Relaxed structures from a DFT study of the surface groups on hydroxylated β-Ga2O3(010), with 5.8 terminal OH and 5.8 bridging OH per nm²

They can include metastable forms, forms that only their symmetry keeps from distorting, and reference structures, such as a clean host or a free molecule. Many lattices were held, and may come from another functional. Learned potentials proposed many of the starting structures, and made any amorphous part.

A slab (48 Ga, 32 H and 88 O atoms), relaxed in r2SCAN+rVV10 with the first 64 atoms held:
168
Lattice="11.595 0 0 -2.9132 11.8541 0 0 0 22" pbc="T T F"
H 0.086 2.013 4.75
H 5.877 2.017 4.753
H 3.481 5.823 4.83
H 9.279 5.826 4.83
H 0.776 6.104 4.89
H 6.575 6.106 4.892
O 2.661 6.245 5.115
O 8.458 6.245 5.116
H 3.143 9.469 5.088
H 8.938 9.467 5.087
O -0.102 5.953 5.286
O 5.697 5.956 5.288
O 2.764 10.25 5.502
O 8.56 10.249 5.501
O -0.211 1.915 5.659
O 5.583 1.913 5.662
H -0.789 7.461 6.085
H 5.008 7.463 6.085
H -1.98 11.414 6.132
H 3.818 11.414 6.132
H 4.661 0.448 6.152
H 10.461 0.448 6.152
H 4.384 3.201 6.321
H 10.173 3.206 6.317
Ga 2.827 6.977 6.749
Ga 8.624 6.977 6.75
O 1.466 0.061 6.816
O 7.262 0.061 6.817
Ga 0.117 4.928 6.759
Ga 5.914 4.929 6.759
O -1.32 7.886 6.804
O 4.477 7.888 6.804
O 1.547 3.789 6.906
O 7.344 3.789 6.906
O 4.306 3.982 6.903
O 10.102 3.983 6.905
O 1.3 11.826 6.889
O 7.098 11.827 6.887
Ga 1.116 1.959 7.01
Ga 6.912 1.959 7.011
O 1.374 8.075 6.957
O 7.172 8.075 6.957
Ga 1.709 9.922 6.994
Ga 7.506 9.922 6.994
O 2.686 2.036 8.348
O 8.483 2.036 8.348
Ga 2.921 4.041 8.284
Ga 8.717 4.042 8.285
O 0.06 5.902 8.336
O 5.857 5.903 8.337
O 2.857 5.961 8.304
O 8.654 5.961 8.305
Ga -0.029 7.827 8.308
Ga 5.768 7.827 8.308
Ga -1.381 10.825 8.336
Ga 4.416 10.825 8.336
Ga 4.236 1.048 8.395
Ga 10.034 1.049 8.394
O 0.17 9.835 8.353
O 5.967 9.835 8.354
O 0.025 1.931 8.518
O 5.823 1.93 8.519
O 2.834 9.941 8.497
O 8.632 9.941 8.497
O 4.153 3.969 9.803
O 9.95 3.969 9.803
Ga -0.034 4.835 9.823
Ga 5.764 4.835 9.823
Ga 2.901 6.999 9.832
Ga 8.698 6.999 9.833
O -1.292 7.887 9.798
O 4.505 7.887 9.798
O 4.277 0.049 9.948
O 10.074 0.049 9.947
O 1.548 3.846 9.888
O 7.345 3.847 9.888
O 1.329 8.011 9.895
O 7.127 8.012 9.895
O -1.401 11.811 9.916
O 4.396 11.811 9.917
Ga 1.333 1.868 9.976
Ga 7.13 1.867 9.977
Ga 1.549 9.991 9.971
Ga 7.346 9.991 9.97
Ga 2.989 4.037 11.324
Ga 8.786 4.038 11.325
O 0.05 5.899 11.331
O 5.848 5.899 11.331
Ga -0.121 7.818 11.327
Ga 5.676 7.818 11.327
O 2.776 2.055 11.425
O 8.574 2.055 11.425
O 2.817 5.956 11.357
O 8.614 5.956 11.358
O 0.097 9.799 11.414
O 5.895 9.799 11.414
Ga 4.36 1.061 11.501
Ga 10.157 1.061 11.5
O 0.177 1.931 11.508
O 5.974 1.931 11.508
O 2.706 9.93 11.513
O 8.504 9.931 11.512
Ga -1.478 10.807 11.478
Ga 4.32 10.807 11.479
O 4.298 3.999 12.769
O 10.096 3.999 12.77
O -1.414 7.849 12.787
O 4.384 7.849 12.787
O 1.649 3.91 12.939
O 7.447 3.91 12.94
Ga 0.089 4.89 12.857
Ga 5.886 4.89 12.857
Ga 2.801 6.953 12.909
Ga 8.598 6.952 12.911
O 1.241 7.939 12.932
O 7.039 7.939 12.933
O 4.268 0.03 13.028
O 10.065 0.03 13.027
Ga 1.416 1.894 13.028
Ga 7.213 1.894 13.028
Ga 1.446 9.955 13.009
Ga 7.244 9.955 13.008
O -1.437 11.822 13.037
O 4.36 11.822 13.038
Ga 3.218 3.998 14.29
Ga 9.015 3.997 14.291
Ga -0.298 7.843 14.303
Ga 5.5 7.843 14.302
O 0.026 1.97 14.419
O 5.823 1.97 14.42
O 2.781 2.165 14.419
O 8.579 2.164 14.419
O 0.112 5.944 14.39
O 5.909 5.944 14.389
O 0.045 9.692 14.368
O 5.843 9.692 14.367
O 2.859 5.891 14.46
O 8.657 5.89 14.461
O 2.736 9.88 14.526
O 8.534 9.88 14.526
Ga 4.213 1.021 14.601
Ga 10.011 1.02 14.601
Ga -1.409 10.797 14.592
Ga 4.389 10.796 14.592
H -0.033 2.747 15.007
H 5.765 2.748 15.007
H -0.348 5.452 15.115
H 5.449 5.453 15.114
H 3.397 6.405 15.139
H 9.195 6.404 15.141
H 2.2 10.301 15.243
H 7.997 10.301 15.243
O 4.547 4.046 15.649
O 10.345 4.045 15.649
O -1.36 7.508 15.801
O 4.438 7.509 15.8
O 1.524 11.836 16.068
O 7.322 11.835 16.068
H -1.757 8.289 16.198
H 4.04 8.29 16.198
O -1.242 11.534 16.229
O 4.556 11.534 16.23
H 0.84 0.079 16.52
H 6.639 0.08 16.519
H 0.647 11.684 16.466
H 6.445 11.684 16.466
H 4.242 4.038 16.56
H 10.04 4.038 16.561

A slab (48 Ga, 32 H and 88 O atoms), relaxed in rev-vdW-DF2 with the first 64 atoms held:
168
Lattice="11.595 0 0 -2.9132 11.8541 0 0 0 22" pbc="T T F"
H 0.086 2.013 4.75
H 5.877 2.017 4.753
H 3.481 5.823 4.83
H 9.279 5.826 4.83
H 0.776 6.104 4.89
H 6.575 6.106 4.892
O 2.661 6.245 5.115
O 8.458 6.245 5.116
H 3.143 9.469 5.088
H 8.938 9.467 5.087
O -0.102 5.953 5.286
O 5.697 5.956 5.288
O 2.764 10.25 5.502
O 8.56 10.249 5.501
O -0.211 1.915 5.659
O 5.583 1.913 5.662
H -0.789 7.461 6.085
H 5.008 7.463 6.085
H -1.98 11.414 6.132
H 3.818 11.414 6.132
H 4.661 0.448 6.152
H 10.461 0.448 6.152
H 4.384 3.201 6.321
H 10.173 3.206 6.317
Ga 2.827 6.977 6.749
Ga 8.624 6.977 6.75
O 1.466 0.061 6.816
O 7.262 0.061 6.817
Ga 0.117 4.928 6.759
Ga 5.914 4.929 6.759
O -1.32 7.886 6.804
O 4.477 7.888 6.804
O 1.547 3.789 6.906
O 7.344 3.789 6.906
O 4.306 3.982 6.903
O 10.102 3.983 6.905
O 1.3 11.826 6.889
O 7.098 11.827 6.887
Ga 1.116 1.959 7.01
Ga 6.912 1.959 7.011
O 1.374 8.075 6.957
O 7.172 8.075 6.957
Ga 1.709 9.922 6.994
Ga 7.506 9.922 6.994
O 2.686 2.036 8.348
O 8.483 2.036 8.348
Ga 2.921 4.041 8.284
Ga 8.717 4.042 8.285
O 0.06 5.902 8.336
O 5.857 5.903 8.337
O 2.857 5.961 8.304
O 8.654 5.961 8.305
Ga -0.029 7.827 8.308
Ga 5.768 7.827 8.308
Ga -1.381 10.825 8.336
Ga 4.416 10.825 8.336
Ga 4.236 1.048 8.395
Ga 10.034 1.049 8.394
O 0.17 9.835 8.353
O 5.967 9.835 8.354
O 0.025 1.931 8.518
O 5.823 1.93 8.519
O 2.834 9.941 8.497
O 8.632 9.941 8.497
O 4.152 3.959 9.827
O 9.949 3.959 9.827
Ga -0.037 4.846 9.847
Ga 5.761 4.846 9.847
O -1.295 7.898 9.82
O 4.502 7.899 9.82
O 1.545 3.845 9.912
O 7.343 3.845 9.912
Ga 2.899 6.993 9.853
Ga 8.697 6.993 9.854
O 1.327 8.015 9.919
O 7.124 8.016 9.919
O -1.404 11.809 9.939
O 4.394 11.809 9.94
O 4.277 0.053 9.969
O 10.074 0.054 9.968
Ga 1.315 1.868 10.007
Ga 7.113 1.867 10.008
Ga 1.565 9.993 10
Ga 7.362 9.993 10
Ga 2.996 4.032 11.37
Ga 8.793 4.032 11.37
O 0.045 5.905 11.368
O 5.842 5.906 11.368
O 2.819 5.956 11.395
O 8.616 5.956 11.396
Ga -0.139 7.829 11.374
Ga 5.658 7.83 11.374
Ga 4.351 1.05 11.544
Ga 10.149 1.05 11.544
O 2.767 2.052 11.475
O 8.565 2.052 11.476
O 0.099 9.807 11.464
O 5.897 9.808 11.464
Ga -1.475 10.829 11.529
Ga 4.322 10.829 11.529
O 0.167 1.937 11.557
O 5.964 1.937 11.557
O 2.713 9.928 11.56
O 8.511 9.928 11.559
O 4.296 3.994 12.841
O 10.094 3.994 12.841
Ga 0.084 4.908 12.911
Ga 5.882 4.908 12.911
O -1.419 7.857 12.86
O 4.379 7.857 12.86
O 1.646 3.915 12.997
O 7.444 3.915 12.997
Ga 2.798 6.941 12.967
Ga 8.595 6.941 12.968
O 1.236 7.937 12.991
O 7.034 7.937 12.991
O 4.267 0.033 13.095
O 10.064 0.033 13.095
Ga 1.399 1.906 13.102
Ga 7.197 1.906 13.102
Ga 1.453 9.949 13.073
Ga 7.25 9.949 13.072
O -1.442 11.827 13.112
O 4.356 11.827 13.113
Ga 3.221 4.005 14.382
Ga 9.019 4.006 14.382
Ga -0.31 7.837 14.398
Ga 5.488 7.837 14.398
O 0.026 1.974 14.522
O 5.823 1.975 14.522
O 2.768 2.173 14.52
O 8.565 2.174 14.52
O 0.118 5.939 14.473
O 2.851 5.899 14.548
O 5.916 5.94 14.473
O 8.648 5.899 14.548
O 0.049 9.689 14.457
O 5.846 9.689 14.457
O 2.729 9.874 14.625
O 8.526 9.874 14.625
Ga 4.209 1.019 14.686
Ga 10.006 1.019 14.686
Ga -1.412 10.801 14.682
Ga 4.386 10.801 14.683
H -0.052 2.771 15.104
H 5.745 2.771 15.104
H -0.346 5.418 15.197
H 5.451 5.418 15.197
H 3.4 6.434 15.231
H 9.198 6.434 15.232
H 2.178 10.321 15.336
H 7.976 10.321 15.335
O 4.582 4.058 15.743
O 10.38 4.058 15.744
O -1.387 7.494 15.906
O 4.41 7.494 15.906
O 1.521 11.823 16.162
O 7.318 11.823 16.162
H -1.819 8.285 16.272
H 3.978 8.285 16.272
O -1.23 11.52 16.341
O 4.567 11.52 16.341
H 0.852 0.092 16.631
H 6.65 0.092 16.631
H 0.628 11.678 16.56
H 6.425 11.679 16.56
H 4.277 4.07 16.666
H 10.075 4.07 16.666

A slab (48 Ga, 32 H and 88 O atoms), relaxed in PBEsol with the first 64 atoms held:
168
Lattice="11.595 0 0 -2.9132 11.8541 0 0 0 22" pbc="T T F"
H 0.086 2.013 4.75
H 5.877 2.017 4.753
H 3.481 5.823 4.83
H 9.279 5.826 4.83
H 0.776 6.104 4.89
H 6.575 6.106 4.892
O 2.661 6.245 5.115
O 8.458 6.245 5.116
H 3.143 9.469 5.088
H 8.938 9.467 5.087
O -0.102 5.953 5.286
O 5.697 5.956 5.288
O 2.764 10.25 5.502
O 8.56 10.249 5.501
O -0.211 1.915 5.659
O 5.583 1.913 5.662
H -0.789 7.461 6.085
H 5.008 7.463 6.085
H -1.98 11.414 6.132
H 3.818 11.414 6.132
H 4.661 0.448 6.152
H 10.461 0.448 6.152
H 4.384 3.201 6.321
H 10.173 3.206 6.317
Ga 2.827 6.977 6.749
Ga 8.624 6.977 6.75
O 1.466 0.061 6.816
O 7.262 0.061 6.817
Ga 0.117 4.928 6.759
Ga 5.914 4.929 6.759
O -1.32 7.886 6.804
O 4.477 7.888 6.804
O 1.547 3.789 6.906
O 7.344 3.789 6.906
O 4.306 3.982 6.903
O 10.102 3.983 6.905
O 1.3 11.826 6.889
O 7.098 11.827 6.887
Ga 1.116 1.959 7.01
Ga 6.912 1.959 7.011
O 1.374 8.075 6.957
O 7.172 8.075 6.957
Ga 1.709 9.922 6.994
Ga 7.506 9.922 6.994
O 2.686 2.036 8.348
O 8.483 2.036 8.348
Ga 2.921 4.041 8.284
Ga 8.717 4.042 8.285
O 0.06 5.902 8.336
O 5.857 5.903 8.337
O 2.857 5.961 8.304
O 8.654 5.961 8.305
Ga -0.029 7.827 8.308
Ga 5.768 7.827 8.308
Ga -1.381 10.825 8.336
Ga 4.416 10.825 8.336
Ga 4.236 1.048 8.395
Ga 10.034 1.049 8.394
O 0.17 9.835 8.353
O 5.967 9.835 8.354
O 0.025 1.931 8.518
O 5.823 1.93 8.519
O 2.834 9.941 8.497
O 8.632 9.941 8.497
O 4.153 3.968 9.807
O 9.95 3.968 9.807
Ga -0.036 4.842 9.83
Ga 5.761 4.843 9.83
Ga 2.899 6.998 9.833
Ga 8.697 6.999 9.833
O -1.295 7.89 9.798
O 4.503 7.89 9.798
O 1.54 3.84 9.895
O 7.338 3.84 9.895
O 1.332 8.021 9.904
O 7.13 8.022 9.905
O -1.401 11.809 9.925
O 4.397 11.808 9.926
O 4.273 0.052 9.952
O 10.071 0.052 9.951
Ga 1.319 1.863 9.992
Ga 7.116 1.863 9.992
Ga 1.563 9.997 9.988
Ga 7.36 9.998 9.987
Ga 2.992 4.031 11.331
Ga 8.79 4.032 11.331
O 0.051 5.911 11.335
O 5.849 5.911 11.335
Ga -0.136 7.832 11.334
Ga 5.662 7.832 11.334
O 2.773 2.057 11.446
O 8.57 2.057 11.446
O 2.809 5.949 11.352
O 8.606 5.949 11.353
O 0.094 9.805 11.436
O 5.891 9.805 11.436
Ga 4.351 1.051 11.511
Ga 10.149 1.052 11.511
O 0.17 1.919 11.53
O 5.968 1.919 11.531
O 2.709 9.948 11.541
O 8.506 9.948 11.54
Ga -1.475 10.83 11.504
Ga 4.323 10.83 11.504
O 4.307 4.005 12.78
O 10.105 4.005 12.78
O -1.436 7.845 12.785
O 4.362 7.845 12.785
Ga 0.088 4.922 12.87
Ga 5.886 4.922 12.87
Ga 2.786 6.924 12.914
Ga 8.584 6.924 12.914
O 4.254 0.029 13.044
O 10.052 0.029 13.044
O 1.637 3.914 12.952
O 7.434 3.914 12.953
O 1.241 7.94 12.953
O 7.039 7.94 12.953
Ga 1.455 9.947 13.049
Ga 7.252 9.948 13.049
Ga 1.395 1.91 13.069
Ga 7.192 1.91 13.07
O -1.439 11.835 13.074
O 4.358 11.835 13.074
Ga 3.222 4.018 14.298
Ga 9.02 4.018 14.299
Ga -0.339 7.83 14.311
Ga 5.458 7.83 14.311
O 0.108 5.954 14.426
O 5.906 5.955 14.426
O 0.028 9.667 14.397
O 5.826 9.667 14.397
O 0.026 1.981 14.486
O 5.823 1.981 14.487
O 2.784 2.192 14.462
O 8.581 2.192 14.462
O 2.854 5.887 14.477
O 8.652 5.887 14.477
Ga 4.212 1.03 14.608
Ga 10.009 1.03 14.608
O 2.714 9.928 14.616
O 8.511 9.928 14.616
Ga -1.409 10.795 14.62
Ga 4.389 10.795 14.62
H -0.132 2.821 15.004
H 5.665 2.821 15.004
H -0.379 5.406 15.128
H 5.418 5.406 15.127
H 3.426 6.476 15.147
H 9.223 6.476 15.147
H 2.166 10.473 15.293
H 7.963 10.473 15.293
O 4.62 4.067 15.626
O 10.418 4.067 15.626
O -1.516 7.524 15.753
O 4.282 7.524 15.753
H 3.724 8.309 15.923
H 9.522 8.309 15.924
O 1.512 11.796 16.048
O 7.309 11.796 16.048
O -1.153 11.542 16.247
O 4.645 11.542 16.247
H 0.595 11.643 16.41
H 6.392 11.643 16.409
H 0.983 0.204 16.532
H 6.782 0.205 16.532
H 4.345 4.028 16.557
H 10.143 4.028 16.557
